Relaxed structures from a DFT study of the gas-phase reaction Hf(CH3O)(MeCp)2(CH3) + cyclo[NHSiH2NHSiH2] → Hf(cyclo[NSiH2NHSiH2])(MeCp)2(CH3) + CH3OH; second reactant: a molecular model of a silazane ring of two Si, surface modeled: silicon nitride

They can include metastable forms and fragments. Learned potentials proposed many of the starting structures.

A free molecule (13 C, 22 H, 1 Hf, 2 N and 2 Si atoms, singlet), relaxed in ωB97X-D3(BJ):
40
pbc="F F F"
Hf -0.076 -0.246 0.171
C 0.477 0.409 2.262
H -0.08 1.318 2.55
H 0.316 -0.344 3.052
H 1.549 0.672 2.283
C -2.538 -0.647 2.775
H -2.051 -1.586 3.076
H -2.111 0.166 3.378
H -3.609 -0.727 3.021
C -2.363 -0.385 1.306
C -2.298 0.889 0.676
H -2.283 1.849 1.192
C -2.249 0.697 -0.724
H -2.206 1.476 -1.485
C -2.242 -0.696 -0.975
H -2.209 -1.169 -1.957
C -2.327 -1.359 0.28
H -2.365 -2.438 0.434
C 1.44 -1.214 -2.866
H 2.159 -1.858 -3.398
H 1.772 -0.172 -2.972
H 0.465 -1.314 -3.366
C 1.346 -1.61 -1.419
C 2.209 -1.201 -0.364
H 3.072 -0.544 -0.467
C 1.789 -1.828 0.834
H 2.247 -1.708 1.814
C 0.654 -2.617 0.537
H 0.088 -3.218 1.249
C 0.39 -2.489 -0.854
H -0.412 -2.981 -1.404
N 0.677 1.433 -0.771
Si 0.048 3.02 -1.054
H -0.826 3.577 0.016
H -0.71 3.172 -2.33
N 1.663 3.643 -1.083
H 2.068 4.553 -1.2
Si 2.294 2.056 -0.796
H 3.161 1.52 -1.885
H 3.071 1.898 0.466

The products' complex (14 C, 26 H, 1 Hf, 2 N, 1 O and 2 Si atoms, singlet), relaxed in ωB97X-D3(BJ):
46
pbc="F F F"
Hf -0.234 -0.248 0.599
C -0.357 0.409 2.759
H -0.833 -0.312 3.446
H 0.664 0.586 3.14
H -0.908 1.361 2.852
C -3.368 -0.868 2.217
H -2.951 -1.824 2.568
H -4.455 -1 2.098
H -3.201 -0.116 3
C -2.749 -0.441 0.916
C -2.502 0.896 0.496
H -2.668 1.787 1.101
C -2.003 0.867 -0.826
H -1.729 1.723 -1.441
C -1.9 -0.486 -1.229
H -1.534 -0.828 -2.195
C -2.381 -1.288 -0.158
H -2.466 -2.374 -0.16
C 0.281 -2.893 -1.768
H 0.433 -2.155 -2.569
H -0.779 -3.185 -1.751
H 0.866 -3.794 -2.017
C 0.729 -2.342 -0.443
C 1.82 -1.46 -0.243
H 2.4 -0.996 -1.04
C 2.003 -1.274 1.15
H 2.758 -0.649 1.627
C 1.03 -2.049 1.826
H 0.903 -2.117 2.904
C 0.241 -2.701 0.848
H -0.583 -3.386 1.047
C 1.881 1.174 -3.53
H 2.877 0.903 -3.132
H 1.772 2.272 -3.467
H 1.845 0.885 -4.591
O 0.835 0.498 -2.855
N 1.957 3.59 0.081
H 2.383 4.48 0.257
Si 2.415 1.953 0.418
H 3.511 1.393 -0.422
H 2.798 1.713 1.836
N 0.827 1.429 -0.057
H 0.842 0.807 -1.93
Si 0.345 3.081 -0.297
H -0.716 3.587 0.618
H -0.1 3.393 -1.684
